Relaxed structures from a DFT study of acetic acid adsorbed on a free monolayer of WSe2

They can include metastable forms and reference structures, such as a clean host or a free molecule. Learned potentials proposed many of the starting structures, and made any amorphous part.

A slab (2 C, 4 H, 2 O, 32 Se and 16 W atoms), relaxed in r2SCAN+rVV10 with the first atom held:
56
Lattice="13.1999 0 0 -6.5999 11.4314 0 0 0 24" pbc="T T F"
Se 1.65 0.953 5
Se 4.951 0.953 5.001
Se 8.251 0.953 5.002
Se 11.549 0.952 5.002
Se -0.001 3.81 5
Se 3.301 3.81 4.998
Se 6.601 3.81 5
Se 9.9 3.81 5.001
Se -1.65 6.668 4.999
Se 1.651 6.67 4.998
Se 4.95 6.67 4.998
Se 8.252 6.668 4.999
Se -3.299 9.527 5
Se 0.001 9.528 5
Se 3.3 9.527 4.999
Se 6.6 9.529 4.999
W 0 1.905 6.665
W 3.3 1.906 6.664
W 6.6 1.906 6.666
W 9.9 1.906 6.666
W -1.65 4.764 6.664
W 1.65 4.764 6.661
W 4.951 4.763 6.662
W 8.25 4.763 6.665
W -3.299 7.621 6.665
W 0 7.622 6.662
W 3.3 7.623 6.665
W 6.603 7.623 6.661
W -4.95 10.479 6.665
W -1.649 10.479 6.665
W 1.652 10.478 6.666
W 4.948 10.477 6.665
Se 1.651 0.953 8.329
Se 4.95 0.953 8.33
Se 8.251 0.952 8.331
Se 11.55 0.952 8.33
Se 0.001 3.812 8.328
Se 3.301 3.812 8.327
Se 6.599 3.812 8.33
Se 9.9 3.811 8.33
Se -1.648 6.669 8.329
Se 1.649 6.67 8.324
Se 4.954 6.671 8.322
Se 8.25 6.669 8.328
Se -3.299 9.527 8.329
Se 0.001 9.525 8.33
Se 3.3 9.524 8.335
Se 6.6 9.526 8.329
H 1.832 4.641 11.043
H 5.064 5.94 11.305
O 3.287 7.359 11.276
O 4.309 5.378 11.537
C 3.217 6.179 11.516
C 1.97 5.408 11.808
H 1.117 6.08 11.818
H 2.063 4.893 12.765

A slab (2 C, 4 H, 2 O, 32 Se and 16 W atoms), relaxed in r2SCAN+rVV10 with the first atom held:
56
Lattice="13.1999 0 0 -6.5999 11.4314 0 0 0 24" pbc="T T F"
Se 1.65 0.953 5
Se 4.95 0.953 5.004
Se 8.249 0.953 5.005
Se 11.55 0.952 5.007
Se 0 3.81 5.002
Se 3.3 3.81 5.003
Se 6.599 3.811 5.004
Se 9.898 3.811 5.001
Se -1.65 6.67 5.003
Se 1.65 6.67 5.003
Se 4.949 6.669 5.005
Se 8.249 6.67 5.004
Se -3.3 9.527 5.004
Se 0 9.527 5.005
Se 3.3 9.526 5.005
Se 6.599 9.527 5.004
W 0.004 1.904 6.669
W 3.297 1.904 6.667
W 6.599 1.906 6.669
W 9.899 1.908 6.668
W -1.653 4.764 6.664
W 1.651 4.764 6.665
W 4.949 4.763 6.669
W 8.249 4.763 6.667
W -3.301 7.622 6.668
W 0 7.621 6.669
W 3.299 7.621 6.67
W 6.6 7.622 6.669
W -4.95 10.482 6.667
W -1.65 10.479 6.669
W 1.65 10.479 6.67
W 4.95 10.477 6.67
Se 1.652 0.952 8.336
Se 4.948 0.953 8.333
Se 8.25 0.954 8.334
Se 11.551 0.953 8.331
Se 0 3.813 8.323
Se 3.298 3.809 8.333
Se 6.599 3.812 8.333
Se 9.899 3.813 8.332
Se -1.65 6.667 8.332
Se 1.649 6.667 8.333
Se 4.95 6.668 8.334
Se 8.25 6.668 8.332
Se -3.301 9.528 8.333
Se -0.001 9.526 8.334
Se 3.3 9.526 8.335
Se 6.602 9.527 8.334
H 11.315 1.86 11.145
O 0.382 1.976 11.28
H -0.505 5.011 11.411
O 11.489 2.763 11.455
C -0.367 2.885 11.537
H 1.106 4.379 11.869
C 0.033 4.256 11.984
H -0.241 4.386 13.033

A slab (2 C, 4 H, 2 O, 32 Se and 16 W atoms), relaxed in r2SCAN+rVV10 with the first atom held:
56
Lattice="13.1999 0 0 -6.5999 11.4314 0 0 0 24" pbc="T T F"
Se 1.65 0.953 5
Se 4.95 0.953 4.999
Se 8.251 0.952 4.999
Se 11.55 0.953 5
Se 0 3.811 5.001
Se 3.299 3.811 5.002
Se 6.601 3.81 4.997
Se 9.901 3.81 4.999
Se -1.65 6.667 4.998
Se 1.649 6.667 4.994
Se 4.949 6.668 4.996
Se 8.252 6.667 4.996
Se -3.3 9.527 4.999
Se 0 9.527 4.998
Se 3.299 9.527 4.998
Se 6.6 9.529 4.997
W 0.001 1.906 6.665
W 3.3 1.904 6.664
W 6.601 1.906 6.663
W 9.9 1.905 6.664
W -1.65 4.763 6.664
W 1.648 4.768 6.665
W 4.953 4.762 6.662
W 8.25 4.762 6.663
W -3.3 7.621 6.663
W 0.002 7.62 6.66
W 3.296 7.62 6.661
W 6.602 7.622 6.658
W -4.95 10.479 6.664
W -1.649 10.479 6.664
W 1.65 10.479 6.664
W 4.95 10.478 6.663
Se 1.65 0.952 8.329
Se 4.951 0.953 8.328
Se 8.25 0.952 8.329
Se 11.55 0.952 8.329
Se 0 3.812 8.33
Se 3.3 3.812 8.326
Se 6.602 3.81 8.329
Se 9.9 3.811 8.328
Se -1.648 6.669 8.327
Se 1.647 6.672 8.33
Se 4.952 6.672 8.316
Se 8.249 6.668 8.326
Se -3.299 9.525 8.328
Se 0.001 9.524 8.327
Se 3.3 9.523 8.329
Se 6.6 9.524 8.327
H 4.269 4.224 11.085
O 3.156 6.199 11.277
O 4.939 4.844 11.413
H 6.181 7.086 11.387
C 4.326 6.044 11.527
H 4.794 8.075 11.936
C 5.274 7.103 11.994
H 5.569 6.896 13.024

A slab (2 C, 4 H, 2 O, 32 Se and 16 W atoms), relaxed in r2SCAN+rVV10 with the first atom held:
56
Lattice="13.1999 0 0 -6.5999 11.4314 0 0 0 24" pbc="T T F"
Se 1.65 0.953 5
Se 4.949 0.952 5.003
Se 8.248 0.951 5.003
Se 11.549 0.951 5.002
Se 0.001 3.808 4.998
Se 3.3 3.81 5.002
Se 6.599 3.809 5.003
Se 9.896 3.808 4.999
Se -1.651 6.668 4.998
Se 1.651 6.667 4.999
Se 4.949 6.667 5.002
Se 8.248 6.668 5.001
Se -3.301 9.527 4.997
Se -0.002 9.526 5.005
Se 3.299 9.525 5.002
Se 6.598 9.524 5.001
W -0.001 1.904 6.665
W 3.299 1.905 6.667
W 6.599 1.904 6.668
W 9.899 1.904 6.666
W -1.651 4.759 6.659
W 1.65 4.763 6.665
W 4.949 4.762 6.667
W 8.249 4.763 6.666
W -3.302 7.624 6.664
W 0.001 7.617 6.664
W 3.299 7.619 6.666
W 6.6 7.62 6.667
W -4.949 10.477 6.663
W -1.657 10.477 6.667
W 1.651 10.479 6.667
W 4.949 10.477 6.666
Se 1.649 0.95 8.329
Se 4.947 0.951 8.332
Se 8.25 0.952 8.332
Se 11.55 0.952 8.33
Se -0.002 3.811 8.328
Se 3.298 3.81 8.331
Se 6.6 3.81 8.331
Se 9.901 3.811 8.329
Se -1.653 6.663 8.319
Se 1.649 6.666 8.331
Se 4.95 6.668 8.331
Se 8.252 6.669 8.332
Se -3.305 9.526 8.333
Se -0.003 9.525 8.328
Se 3.3 9.524 8.331
Se 6.601 9.526 8.33
H 0.039 8.541 11.056
O -2.219 8.379 11.294
H -1.385 5.383 11.377
O -0.1 7.652 11.42
C -1.437 7.5 11.559
H -2.861 6.035 12.144
C -1.783 6.134 12.062
H -1.312 5.967 13.031

A slab (32 Se and 16 W atoms), relaxed in r2SCAN+rVV10 with the first atom held:
48
Lattice="13.1999 0 0 -6.5999 11.4314 0 0 0 20" pbc="T T F"
Se 1.65 0.953 5
Se 4.95 0.953 5
Se 8.25 0.953 4.999
Se 11.55 0.953 5
Se 0 3.811 5
Se 3.3 3.811 5
Se 6.6 3.811 4.999
Se 9.9 3.811 4.999
Se -1.65 6.669 4.999
Se 1.65 6.669 4.999
Se 4.95 6.669 4.999
Se 8.25 6.669 4.999
Se -3.3 9.527 5
Se 0 9.527 4.999
Se 3.3 9.527 4.999
Se 6.6 9.527 5
W 0 1.906 6.664
W 3.3 1.906 6.664
W 6.6 1.906 6.664
W 9.9 1.906 6.664
W -1.65 4.763 6.664
W 1.65 4.763 6.664
W 4.95 4.764 6.664
W 8.25 4.764 6.664
W -3.3 7.622 6.664
W 0 7.621 6.664
W 3.3 7.621 6.664
W 6.6 7.621 6.664
W -4.95 10.479 6.664
W -1.65 10.479 6.664
W 1.65 10.479 6.664
W 4.95 10.479 6.664
Se 1.65 0.953 8.329
Se 4.95 0.953 8.329
Se 8.25 0.953 8.329
Se 11.55 0.953 8.329
Se 0 3.811 8.329
Se 3.3 3.811 8.329
Se 6.6 3.811 8.328
Se 9.9 3.811 8.328
Se -1.65 6.669 8.328
Se 1.65 6.669 8.329
Se 4.95 6.669 8.329
Se 8.25 6.669 8.328
Se -3.3 9.527 8.329
Se 0 9.527 8.329
Se 3.3 9.527 8.328
Se 6.6 9.527 8.329
